Relaxed structures from a DFT study of the reaction Si-CH3 + HF → Si-F + CH4 of one molecule with one Si-CH3 bond in hydrogenated amorphous silicon carbide (SiC:H) with 42% H (modelled as Si40C44H60)

They can include metastable forms, forms that only their symmetry keeps from distorting, and reference structures, such as a clean host or a free molecule. Many lattices were held, and may come from another functional. Learned potentials proposed many of the starting structures, and made any amorphous part.

A cell of the film after the reaction, with the volatile product taken out (43 C, 1 F, 57 H and 40 Si atoms), relaxed in r2SCAN+rVV10:
141
Lattice="11.3069 0.6532 0.2007 0.643 11.8084 0.0345 0.1989 0.0314 11.1319" pbc="T T T"
C 3.974 3.058 0.442
Si 9.02 5.349 0.374
H 11.199 6.289 0.528
H 3.104 10.456 0.512
H 3.518 2.085 0.631
C 10.372 12.27 0.578
H 1.713 6.148 0.736
Si 9.136 2.239 0.824
C 7.204 2.377 0.803
Si 1.512 8.584 0.915
Si 5.787 5.564 0.966
H 5.497 7.029 0.966
C 10.911 9.361 1.082
Si 6.603 0.678 1.256
C 10.419 6.181 1.29
C 7.524 5.225 1.645
H 5.596 10.351 1.675
H 5.247 0.811 1.815
Si 4.057 4.217 1.868
C 8.255 8.337 1.886
Si 10.12 11.028 2.029
H 10.848 5.532 2.063
Si 10.147 7.905 2.064
H 3.072 1.137 2.197
Si 7.549 3.447 2.322
F 2.654 4.96 2.258
C 9.338 2.901 2.558
C 2.205 8.575 2.641
C 8.266 11.519 2.563
H 10.122 3.654 2.658
Si 7.631 6.741 2.716
C 5.674 10.069 2.735
H 2.8 7.672 2.837
H 5.077 9.158 2.813
H 2.845 9.45 2.801
Si 7.55 9.828 3.036
C 3.476 1.185 3.212
H 0.56 6.315 3.299
H 9.442 2.165 3.356
Si 4.625 2.704 3.496
H 5.395 5.968 3.514
C 6.549 2.601 3.618
H 5.469 7.713 3.649
H 8.742 6.519 3.689
C 6.063 6.808 3.748
C 11.085 7.691 3.799
Si 0.785 8.64 3.83
C 10.954 10.774 3.784
H 2.609 1.379 3.869
Si 4.885 11.384 3.864
H 11.566 11.664 4.025
Si 7.125 0.846 4.087
H 8.093 4.982 4.588
H 3.834 10.661 4.645
H 3.322 5.674 4.77
H 0.975 4.273 4.943
C 8.089 9.747 4.938
C 6.181 12.023 5.016
H 9.323 1.423 5.194
H 1.355 8.793 5.199
Si 9.691 10.789 5.242
C 4.532 3.285 5.257
Si 6.427 3.447 5.288
C 8.497 0.726 5.38
C 7.502 4.941 5.519
Si 6.65 6.598 5.497
Si 10.459 7.264 5.621
H 1.542 2.82 5.73
C 1.511 3.913 5.834
Si 3.279 4.55 5.752
Si 8.345 8.124 5.861
Si 4.915 1.612 6.105
H 9.513 3.429 6.148
Si 6.76 10.606 6.067
H 2.643 0.817 6.326
H 5.676 9.604 6.317
H 11.532 7.983 6.356
H 5.529 6.689 6.467
C 6.568 2.235 6.68
Si 8.852 4.613 6.776
H 10.97 9.601 7.031
C 10.261 10.432 7.022
H 0.826 11.819 7.039
Si 7.82 0.948 7.135
C 3.422 1.055 7.064
H 3.64 5.168 7.051
C 10.214 5.902 7.085
H 11.139 2.602 7.3
Si 0.464 4.257 7.376
H 2.706 8.068 7.51
H 3.019 1.833 7.721
C 8.41 8.24 7.734
C 7.469 11.247 7.72
H 4.217 11.958 7.685
H 5.493 4.378 7.863
Si 11.105 11.752 8.04
Si 6.451 3.27 8.114
C 11.145 3.245 8.184
H 7.436 8.004 8.175
Si 8.794 9.955 8.16
H 6.601 6.357 8.346
H 11.569 8.512 8.259
C 8.107 4.093 8.412
H 3.253 10.676 8.53
Si 9.717 7.105 8.572
C 2.812 7.981 8.603
C 9.057 1.093 8.71
H 0.597 2.155 8.65
H 2.535 4.383 8.719
C 1.565 4.893 8.822
H 3.871 7.752 8.796
H 4.628 2.263 9.079
Si 9.505 3.004 9.079
C 11.275 7.983 9.179
C 5.689 2.079 9.308
Si 7.366 5.569 9.337
Si 2.424 9.714 9.282
Si 6.528 12.021 9.262
Si 1.672 6.691 9.372
H 5.191 11.383 9.386
C 11.931 10.88 9.451
H 1.09 4.429 9.707
H 5.085 5.039 9.92
C 9.193 9.866 9.999
C 8.694 6.625 10.159
H 0.95 0.851 10.332
Si 10.922 9.457 10.259
Si 9.243 11.733 10.339
C 6.045 4.85 10.425
H 3.674 3.522 10.694
H 6.784 8.632 10.727
Si 0.978 11.339 10.698
C 9.863 3.653 10.835
C 7.431 11.667 10.825
Si 5.961 3.003 10.876
H 10.959 3.746 10.91
Si 8.238 8.421 10.995
H 7.244 10.612 11.026
C 2.179 6.982 11.177
H 3.285 6.997 11.174
C 2.392 10.129 11.152

A cell of the film with the gas or its products, at a minimum along the reaction's path (44 C, 1 F, 61 H and 40 Si atoms), relaxed in r2SCAN+rVV10:
146
Lattice="11.5108 0.0147 0.3365 0.017 11.3964 0.351 0.337 0.3487 11.2962" pbc="T T T"
C 2.894 0.783 0.372
H 7.463 1.232 0.444
H 2.421 4.154 0.354
H 0.734 6.465 0.38
Si 1.131 1.445 0.544
H 10.261 3.797 0.54
C 3.483 3.917 0.484
H 5.944 5.524 0.52
H 6.67 8.056 0.611
H 8.88 6.257 0.714
C 8.066 0.483 1.007
H 6.392 3.873 1
C 11.179 0.299 1.097
Si 10.405 8.064 1.056
H 5.415 10.153 1.188
Si 9.643 1.46 1.325
H 3.726 3.99 1.549
C 9.458 6.564 1.592
H 10.174 5.756 1.8
Si 1.752 8.913 1.794
C 1.03 2.49 2.111
H 1.706 3.35 2.161
C 5.307 10.514 2.218
H 1.97 5.709 2.317
Si 3.627 11.436 2.335
Si 6.774 0.172 2.377
H 4.796 6.683 2.377
H 6.794 8.465 2.464
C 11.297 8.888 2.533
H 6.256 1.564 2.571
H 11.529 2.9 2.594
H 9.665 1.957 2.731
Si 2.391 7.048 2.8
F 7.327 5.555 2.927
H 8.354 9.081 2.865
C 2.826 9.87 3.015
Si 11.081 10.668 2.965
H 3.803 2.285 3.126
Si 8.423 6.746 3.07
C 4.261 7.198 3.191
C 7.573 8.383 3.228
C 3.402 1.287 3.345
Si 4.495 9.118 3.294
H 9.702 10.836 3.475
Si 1.551 1.458 3.638
H 11.475 4.973 3.905
C 0.706 11.155 4.114
H 3.915 0.926 4.245
C 1.315 7.725 4.285
Si 10.966 8.095 4.315
H 4.174 4.797 4.388
H 1.96 5.067 4.399
C 7.348 11.053 4.463
C 9.472 6.662 4.574
Si 1.879 9.688 4.588
H 8.383 11.371 4.593
H 0.698 3.416 4.732
H 6.724 0.28 4.787
H 8.623 3.731 4.83
H 6.563 4.853 4.827
Si 4.594 6.182 4.776
Si 6.996 9.242 4.825
Si 10.539 5.246 5.036
C 5.148 9.267 5.032
H 10.079 2.772 5.105
H 9.857 0.423 5.171
C 1.296 2.601 5.152
H 2.291 3.05 5.295
Si 1.679 6.205 5.299
C 9.558 3.687 5.406
C 6.355 5.745 5.427
H 4.893 8.297 5.489
H 4.582 0.349 5.902
Si 8.037 6.578 5.913
C 10.671 9.159 5.875
Si 11.079 11.032 5.859
C 3.28 6.604 6.163
H 6.056 5.335 6.407
C 7.64 8.327 6.363
Si 4.467 10.272 6.445
C 11.568 5.921 6.505
C 2.591 9.808 6.483
H 8.34 11.472 6.617
Si 0.656 2.123 6.865
H 3.513 5.866 6.947
Si 9.15 9.146 6.993
Si 11.477 7.783 7.093
Si 2.409 8.036 7.106
C 11.615 0.336 7.156
Si 9.241 3.779 7.238
C 8.499 5.533 7.486
C 8.55 10.894 7.521
H 5.486 7.13 7.593
H 8.199 2.82 7.707
Si 0.343 4.907 7.712
H 1.796 4.591 7.838
H 7.489 5.242 7.833
Si 6.459 8.226 7.819
Si 1.599 10.766 7.945
H 3.853 0.397 8.008
H 6.462 1.046 8.027
C 5.565 9.857 7.956
C 10.874 3.337 8.098
C 10.082 8.075 8.322
H 4.613 2.717 8.473
Si 6.959 11.037 8.514
Si 10.051 11.391 8.511
C 2.911 0.291 8.559
Si 2.247 2.049 8.651
Si 8.951 6.722 8.87
C 2.803 7.781 8.917
H 4.931 9.827 8.852
C 3.787 3.008 9.135
H 3.673 4.097 9.071
H 2.641 6.708 9.099
H 3.87 7.959 9.098
H 11.575 5.765 9.236
C 7.402 7.66 9.37
Si 10.488 9.425 9.539
C 0.722 10.043 9.503
C 10.009 0.878 9.765
H 6.713 6.942 9.84
Si 10.762 2.6 9.858
C 0.994 2.028 10.013
H 9.452 5.966 10.05
Si 1.774 8.691 10.193
C 7.319 10.657 10.291
H 4.876 11.046 10.543
H 6.596 4.63 10.559
H 11.576 6.974 10.586
Si 7.776 8.899 10.731
Si 3.423 11.199 10.689
H 6.466 11.032 10.858
Si 11.672 11.692 10.862
Si 4.197 2.623 10.959
C 0.586 7.548 11.017
H 5.643 2.269 11.088
Si 8.868 11.222 11.142
H 4.378 5.04 11.249
C 9.573 9.396 11.203
H 8.988 3.629 11.304
C 10.026 3.304 11.424
C 2.857 9.556 11.399
C 6.881 5.002 11.548
H 7.927 5.293 11.54
H 3.788 8.98 11.564

A cell of the film after the reaction, with the volatile product taken out (43 C, 1 F, 57 H and 40 Si atoms), relaxed in r2SCAN+rVV10:
141
Lattice="11.5108 0.0147 0.3365 0.017 11.3964 0.351 0.337 0.3487 11.2962" pbc="T T T"
C 2.908 0.786 0.363
H 7.453 1.238 0.447
H 0.701 6.468 0.366
Si 1.141 1.46 0.523
H 10.254 3.807 0.528
H 6.652 8.058 0.61
C 4.228 3.727 0.671
H 8.825 6.231 0.703
H 3.302 4.303 0.783
C 8.056 0.489 1.009
Si 10.368 8.062 1.043
C 11.176 0.319 1.091
H 5.39 10.154 1.183
Si 9.633 1.476 1.321
C 9.412 6.559 1.57
H 4.639 3.532 1.667
H 10.13 5.755 1.788
Si 1.718 8.914 1.785
C 1.078 2.523 2.075
H 1.818 3.336 2.106
H 0.094 2.988 2.207
C 5.29 10.512 2.215
H 1.958 5.708 2.295
Si 3.611 11.433 2.334
Si 6.756 0.172 2.372
H 4.768 6.683 2.367
H 6.785 8.511 2.451
C 11.261 8.894 2.521
H 6.232 1.562 2.56
H 9.675 1.98 2.725
Si 2.365 7.051 2.789
F 7.267 5.572 2.882
H 8.354 9.081 2.889
Si 8.379 6.747 3.049
C 2.801 9.87 3.003
Si 11.058 10.679 2.952
H 3.805 2.264 3.172
C 4.234 7.199 3.181
C 7.551 8.394 3.225
Si 4.471 9.116 3.287
C 3.385 1.269 3.359
H 9.678 10.856 3.458
Si 1.536 1.472 3.624
H 11.443 4.98 3.891
C 0.681 11.17 4.101
H 3.875 0.877 4.258
C 1.284 7.732 4.272
Si 10.932 8.102 4.303
H 4.141 4.799 4.385
H 1.927 5.077 4.385
C 7.322 11.057 4.462
C 9.433 6.663 4.556
Si 1.853 9.698 4.577
H 8.359 11.372 4.595
H 0.645 3.414 4.717
H 6.699 0.287 4.783
H 8.59 3.736 4.825
H 6.537 4.858 4.812
Si 4.563 6.185 4.764
Si 6.969 9.245 4.822
Si 10.505 5.252 5.021
C 5.12 9.268 5.027
C 1.264 2.615 5.135
H 10.045 2.775 5.091
H 9.831 0.433 5.166
H 2.25 3.086 5.267
Si 1.647 6.214 5.286
C 9.528 3.69 5.395
C 6.327 5.751 5.413
H 4.864 8.299 5.484
Si 11.056 11.044 5.849
H 4.566 0.35 5.903
Si 8.007 6.582 5.9
C 10.643 9.168 5.865
C 3.248 6.611 6.152
H 6.031 5.34 6.394
C 7.611 8.329 6.361
Si 4.444 10.273 6.441
C 11.533 5.931 6.489
C 2.566 9.818 6.478
H 8.312 11.479 6.612
Si 0.638 2.137 6.857
H 3.479 5.874 6.938
Si 9.122 9.153 6.987
C 11.594 0.35 7.148
Si 11.446 7.79 7.081
Si 2.378 8.045 7.096
Si 9.216 3.784 7.227
C 8.472 5.538 7.472
C 8.525 10.902 7.515
H 5.457 7.128 7.588
H 8.176 2.824 7.699
Si 0.315 4.916 7.694
H 1.769 4.599 7.797
H 7.462 5.245 7.82
Si 6.43 8.223 7.818
Si 1.582 10.785 7.939
H 3.842 0.419 8.002
H 6.429 1.048 8.02
C 5.541 9.856 7.952
C 10.85 3.346 8.089
C 10.054 8.08 8.317
H 4.516 3.088 8.509
Si 6.933 11.04 8.51
Si 10.028 11.401 8.502
C 2.898 0.32 8.555
Si 2.228 2.076 8.658
H 4.907 9.83 8.848
Si 8.922 6.721 8.862
C 2.771 7.789 8.906
H 2.612 6.715 9.087
H 3.837 7.97 9.089
C 3.685 3.123 9.228
H 11.564 5.775 9.221
H 3.391 4.176 9.339
C 7.372 7.652 9.372
Si 10.465 9.434 9.528
C 0.7 10.056 9.493
C 9.984 0.886 9.759
Si 10.732 2.611 9.852
H 6.687 6.931 9.85
C 0.967 2.035 10.004
H 9.406 5.951 10.042
Si 1.739 8.695 10.182
C 7.294 10.661 10.287
H 4.848 10.984 10.53
H 11.54 6.975 10.576
H 5.681 1.928 10.736
Si 7.751 8.902 10.727
Si 3.405 11.192 10.68
Si 4.326 2.533 10.93
H 6.44 11.036 10.852
Si 11.649 11.704 10.855
C 0.551 7.551 11.004
Si 8.845 11.229 11.137
C 9.549 9.402 11.19
H 8.961 3.679 11.319
C 9.998 3.326 11.419
H 5.285 4.715 11.438
C 2.817 9.558 11.392
H 3.749 8.985 11.56

A cell of the film after the gas was taken out (44 C, 60 H and 40 Si atoms), relaxed in r2SCAN+rVV10:
144
Lattice="11.5108 0.0147 0.3365 0.017 11.3964 0.351 0.337 0.3487 11.2962" pbc="T T T"
C 2.903 0.82 0.266
H 7.446 1.263 0.349
H 0.707 6.504 0.261
Si 1.137 1.494 0.426
H 10.231 3.845 0.429
H 6.657 8.083 0.514
C 4.146 3.792 0.552
H 3.205 4.349 0.609
H 8.951 6.221 0.596
C 8.053 0.516 0.909
C 11.173 0.354 0.993
Si 10.377 8.102 0.953
H 5.385 10.176 1.086
Si 9.627 1.506 1.221
H 6.922 5.404 1.429
C 9.463 6.595 1.493
H 4.517 3.63 1.569
H 10.213 5.83 1.748
Si 1.716 8.95 1.687
Si 3.592 0.068 1.885
C 1.073 2.555 1.98
H 1.808 3.371 2.013
H 0.086 3.015 2.113
C 5.285 10.538 2.116
H 1.944 5.741 2.195
Si 6.76 0.185 2.275
H 4.742 6.72 2.261
H 7.823 4.299 2.449
H 6.721 8.463 2.369
C 11.266 8.935 2.424
H 6.242 1.576 2.483
C 7.208 5.21 2.472
H 9.664 2.016 2.624
Si 2.351 7.083 2.693
H 8.304 9.019 2.757
Si 8.324 6.666 2.93
C 2.797 9.903 2.908
Si 11.058 10.715 2.855
H 6.296 4.984 3.019
H 3.804 2.296 3.072
C 4.22 7.229 3.087
C 7.505 8.343 3.123
Si 4.463 9.147 3.193
C 3.384 1.301 3.26
H 9.677 10.89 3.356
Si 1.534 1.503 3.527
H 11.44 4.996 3.802
C 0.677 11.203 4.005
H 3.874 0.91 4.159
C 1.271 7.761 4.174
Si 10.913 8.125 4.197
H 4.15 4.828 4.28
H 1.925 5.108 4.286
C 9.42 6.675 4.449
C 7.332 11.043 4.351
Si 1.845 9.728 4.478
H 8.37 11.349 4.489
H 0.665 3.456 4.623
H 6.713 0.267 4.682
H 8.59 3.744 4.74
Si 4.551 6.218 4.675
Si 6.961 9.235 4.714
H 6.496 4.807 4.94
Si 10.498 5.275 4.928
C 5.113 9.291 4.932
C 1.27 2.645 5.04
H 10.051 2.793 5.007
H 9.826 0.464 5.067
H 2.262 3.102 5.18
Si 1.637 6.243 5.187
C 9.53 3.708 5.307
C 6.309 5.799 5.37
H 4.841 8.326 5.391
H 4.566 0.38 5.798
Si 8.018 6.608 5.802
C 10.631 9.195 5.763
Si 11.049 11.072 5.75
C 3.238 6.638 6.055
C 7.607 8.349 6.268
Si 4.443 10.304 6.343
H 5.998 5.561 6.401
C 11.527 5.958 6.394
C 2.562 9.849 6.378
H 8.309 11.509 6.514
Si 0.637 2.166 6.759
H 3.466 5.901 6.842
Si 9.115 9.182 6.889
C 11.59 0.38 7.048
Si 11.439 7.821 6.98
Si 2.371 8.076 6.997
Si 9.218 3.809 7.138
C 8.475 5.561 7.379
C 8.521 10.932 7.418
H 5.43 7.184 7.516
H 8.177 2.849 7.612
Si 0.307 4.951 7.604
H 1.762 4.646 7.726
H 7.467 5.267 7.727
Si 6.425 8.26 7.726
Si 1.579 10.816 7.84
H 3.839 0.451 7.903
H 6.433 1.085 7.932
C 5.541 9.895 7.855
C 10.852 3.374 7.994
C 10.05 8.11 8.22
H 4.528 3.066 8.398
Si 6.932 11.075 8.415
Si 10.026 11.43 8.404
C 2.895 0.349 8.456
Si 2.226 2.105 8.558
Si 8.92 6.75 8.766
C 2.771 7.824 8.805
H 4.905 9.866 8.751
H 2.613 6.751 8.992
H 3.839 8.006 8.981
C 3.697 3.139 9.114
H 11.534 5.808 9.127
H 3.43 4.2 9.201
C 7.37 7.682 9.276
Si 10.464 9.464 9.431
C 0.699 10.09 9.395
C 9.983 0.917 9.662
Si 10.732 2.641 9.755
H 6.683 6.962 9.754
C 0.967 2.068 9.907
H 9.397 5.984 9.951
Si 1.744 8.732 10.082
C 7.294 10.688 10.191
Si 11.632 0.339 10.406
H 4.85 11.031 10.431
H 11.542 7.021 10.475
Si 7.755 8.929 10.632
Si 3.405 11.227 10.582
H 5.685 1.997 10.683
Si 4.312 2.574 10.833
H 6.441 11.063 10.758
C 0.558 7.591 10.904
Si 8.846 11.256 11.039
C 9.551 9.432 11.095
H 8.948 3.697 11.203
C 9.987 3.357 11.318
H 5.209 4.782 11.33
C 2.821 9.593 11.295
H 3.753 9.019 11.462

A cell of the film with the gas or its products, at a minimum along the reaction's path (44 C, 1 F, 61 H and 40 Si atoms), relaxed in r2SCAN+rVV10:
146
Lattice="11.4474 0.0899 0.2457 0.0923 10.924 -0.1013 0.2457 -0.1011 11.2469" pbc="T T T"
C 1.905 2.452 0.125
Si 3.036 0.941 0.215
C 3.396 5.427 0.405
H 2.822 9.45 0.36
H 6.28 9.358 0.362
C 2.163 10.329 0.403
H 5.106 0.075 1.006
C 10.583 2.017 1.026
H 7.361 2.722 1.043
C 9.489 5.016 0.992
Si 5.161 5.854 0.954
C 8.623 8.054 0.959
Si 10.476 8.635 0.974
H 10.497 5.408 1.186
H 4.884 7.274 1.236
H 2.84 5.504 1.351
H 11.294 7.462 1.393
Si 9.546 0.52 1.518
C 4.472 0.847 1.472
H 5.157 1.683 1.659
Si 0.739 2.468 1.666
H 5.567 3.671 1.828
H 3.624 2.488 2.048
H 9.039 4.823 1.979
Si 1.219 10.332 2.008
H 7.129 9.988 2.133
C 10.804 10.081 2.139
H 0.64 3.81 2.289
C 5.659 4.644 2.33
H 2.101 8.054 2.325
H 4.164 0.427 2.436
H 7.26 1.051 2.374
F 3.222 3.291 2.35
H 6.737 4.758 2.513
H 5.451 8.171 2.625
Si 7.734 8.744 2.642
C 8.26 1.124 2.813
H 6.427 6.739 2.765
C 1.272 1.116 2.861
H 8.486 2.193 2.913
C 2.171 8.98 2.912
H 3.227 9.28 2.893
H 2.29 1.309 3.21
C 6.268 7.726 3.197
H 10.757 7.891 3.536
H 8.616 6.179 3.619
H 0.665 1.165 3.769
H 3.42 5.224 3.771
Si 10.479 9.309 3.844
H 1.927 8.741 3.945
H 4.484 2.021 3.964
H 7.885 3.539 4.043
Si 4.736 4.553 3.963
H 10.599 4.382 4.109
H 0.811 6.851 4.072
C 8.674 9.384 4.185
Si 8.273 0.414 4.568
H 10.541 1.499 4.577
H 5.054 9.903 4.616
C 4.606 2.805 4.715
C 8.744 6.269 4.707
Si 5.565 7.371 4.906
C 0.418 6.52 5.033
H 4.149 7.843 4.985
C 7.717 3.515 5.126
Si 10.442 5.44 5.16
H 0.936 9.96 5.161
C 5.606 5.57 5.27
C 9.821 1.358 5.388
H 2.01 2.155 5.383
H 1.197 5.947 5.538
Si 8.426 7.965 5.46
C 11.359 9.671 5.525
Si 7.415 5.277 5.588
Si 6.179 2.528 5.661
H 2.694 5.154 5.726
C 6.737 0.724 5.765
Si 5.846 10 5.88
Si 3.216 2.733 6.033
Si 9.211 3.007 6.122
C 6.666 8.229 6.139
H 8.184 9.952 6.274
Si 11.355 8.007 6.445
C 3.07 4.517 6.529
Si 10.394 10.939 6.523
C 10.261 4.549 6.813
Si 4.825 4.991 6.898
C 9.578 7.732 6.969
C 8.734 10.389 7.094
H 0.85 2.742 7.294
C 5.764 3.377 7.337
H 4.3 8.88 7.325
H 2.454 4.657 7.417
C 4.815 9.842 7.414
Si 7.539 0.903 7.472
C 7.625 5.667 7.466
H 1.669 6.868 7.5
H 4.05 10.595 7.562
C 3.422 1.865 7.74
C 8.473 2.512 7.684
C 0.958 7.672 7.731
H 2.912 0.904 7.801
Si 9.376 6.036 7.785
Si 6.582 7.256 7.839
H 1.57 8.561 7.937
H 4.018 7.037 8.023
Si 11.457 3.9 8.127
C 4.916 6.417 8.143
H 0.398 0.618 8.243
Si 7.314 3.941 8.153
Si 8.879 8.964 8.198
H 2.763 2.528 8.327
H 0.851 4.94 8.322
C 10.809 0.383 8.383
Si 5.097 2.179 8.62
Si 9.682 1.821 8.891
Si 5.893 9.934 8.95
H 2.074 10.096 8.949
C 6.454 0.783 9.007
C 7.274 8.585 9.114
H 4.87 6.019 9.164
H 2.69 4.204 9.426
C 9.924 6.305 9.634
Si 11.579 7.371 9.633
Si 10.191 10.064 9.646
C 10.837 3.019 9.744
H 10.412 5.344 9.874
H 3.89 0.688 10.125
H 5 9.652 10.102
H 6.621 6.348 10.195
H 1.096 6.44 10.159
Si 1.284 10.239 10.203
Si 7.957 1.141 10.252
C 5.032 3.082 10.285
Si 6.786 3.932 10.372
Si 0.542 1.7 10.496
C 11.412 9.005 10.537
Si 3.305 3.759 10.703
H 5.225 2.268 10.994
C 6.916 5.696 11.029
H 3.286 6.166 11.041
Si 7.861 9.049 10.995
C 8.935 10.647 11.023
C 7.953 2.739 11.252
Si 8.772 6.25 11.317
Si 9.809 3.251 11.389

A cell of the film with the gas or its products, at a minimum along the reaction's path (44 C, 1 F, 61 H and 40 Si atoms), relaxed in r2SCAN+rVV10:
146
Lattice="11.4474 0.0899 0.2457 0.0923 10.924 -0.1013 0.2457 -0.1011 11.2469" pbc="T T T"
C 1.889 2.458 0.136
Si 3.044 0.954 0.247
C 3.398 5.452 0.346
H 6.272 9.348 0.367
H 2.824 9.463 0.372
C 2.157 10.336 0.408
Si 5.151 5.861 0.941
H 5.337 0.434 0.961
C 10.571 2 1.015
H 7.343 2.708 1.038
C 9.483 5.006 0.992
C 8.623 8.048 0.959
Si 10.477 8.634 0.975
H 10.491 5.396 1.186
H 2.778 5.64 1.235
H 4.874 7.276 1.242
H 11.292 7.458 1.394
Si 9.536 0.512 1.514
C 4.486 0.916 1.46
Si 0.721 2.464 1.666
H 4.81 1.886 1.836
H 5.428 3.66 1.814
H 9.035 4.814 1.981
Si 1.214 10.338 2.01
H 7.125 9.979 2.135
C 10.798 10.078 2.142
H 4.238 0.291 2.325
H 0.52 3.799 2.277
C 5.621 4.624 2.306
H 2.087 8.059 2.325
H 7.247 1.056 2.38
F 2.955 3.438 2.419
H 6.711 4.668 2.435
H 5.461 8.152 2.618
Si 7.738 8.738 2.64
C 8.252 1.119 2.812
H 6.441 6.721 2.768
C 1.282 1.122 2.857
H 8.488 2.185 2.912
C 2.163 8.982 2.915
H 3.219 9.281 2.891
H 2.931 4.222 2.987
H 2.327 1.325 3.112
C 6.276 7.71 3.194
H 10.757 7.886 3.54
H 8.616 6.173 3.622
H 0.736 1.178 3.803
H 3.447 5.19 3.782
Si 10.479 9.305 3.844
H 4.467 2.053 3.92
H 1.922 8.743 3.949
H 7.89 3.534 4.045
Si 4.82 4.532 3.989
H 10.599 4.38 4.115
H 0.81 6.853 4.079
C 8.673 9.377 4.186
Si 8.272 0.408 4.564
H 10.546 1.486 4.577
H 5.055 9.893 4.617
C 4.61 2.802 4.704
C 8.746 6.266 4.71
Si 5.571 7.378 4.903
C 0.418 6.516 5.038
H 4.15 7.831 4.977
C 7.715 3.511 5.126
Si 10.441 5.436 5.165
H 0.932 9.957 5.163
C 5.613 5.575 5.279
C 9.822 1.352 5.386
H 2.014 2.168 5.362
H 1.196 5.946 5.548
Si 8.428 7.963 5.462
C 11.356 9.666 5.527
Si 7.426 5.273 5.597
Si 6.181 2.513 5.661
H 2.7 5.168 5.731
C 6.736 0.716 5.765
Si 5.843 9.996 5.882
Si 3.219 2.732 6.026
Si 9.212 2.999 6.122
C 6.666 8.226 6.142
H 8.181 9.947 6.275
Si 11.352 8.005 6.45
C 3.073 4.518 6.523
Si 10.391 10.933 6.525
C 10.258 4.544 6.815
Si 4.827 4.984 6.907
C 9.576 7.727 6.973
C 8.73 10.382 7.095
H 0.849 2.74 7.292
C 5.761 3.368 7.334
H 4.299 8.871 7.325
H 2.454 4.652 7.41
C 4.811 9.834 7.415
Si 7.536 0.896 7.475
C 7.623 5.661 7.47
H 1.666 6.865 7.505
H 4.043 10.583 7.564
C 3.422 1.86 7.726
C 8.47 2.506 7.684
C 0.956 7.669 7.735
H 2.91 0.899 7.782
Si 9.376 6.031 7.79
Si 6.582 7.255 7.842
H 1.567 8.558 7.941
H 4.016 7.028 8.034
Si 11.454 3.895 8.131
C 4.918 6.412 8.143
H 0.394 0.61 8.246
Si 7.311 3.933 8.155
Si 8.876 8.959 8.203
H 2.76 2.52 8.313
H 0.851 4.937 8.318
C 10.805 0.378 8.384
Si 5.09 2.17 8.624
Si 9.679 1.816 8.893
C 6.449 0.777 9.005
Si 5.885 9.93 8.955
H 2.077 10.085 8.95
C 7.269 8.58 9.115
H 4.882 6.008 9.163
H 2.677 4.174 9.419
C 9.923 6.3 9.637
Si 11.577 7.37 9.637
Si 10.188 10.059 9.649
C 10.832 3.016 9.742
H 10.412 5.34 9.877
H 3.843 0.704 10.124
H 4.993 9.654 10.108
H 6.622 6.346 10.195
H 1.093 6.437 10.161
Si 1.291 10.239 10.205
Si 7.951 1.135 10.253
C 5.024 3.079 10.284
Si 6.777 3.924 10.373
Si 0.542 1.697 10.496
C 11.411 9.004 10.539
Si 3.291 3.746 10.704
H 3.36 6.159 10.902
H 5.214 2.274 11.005
C 6.912 5.692 11.03
Si 7.852 9.043 10.999
C 8.924 10.638 11.023
C 7.943 2.734 11.252
Si 8.772 6.244 11.319
Si 9.801 3.239 11.389
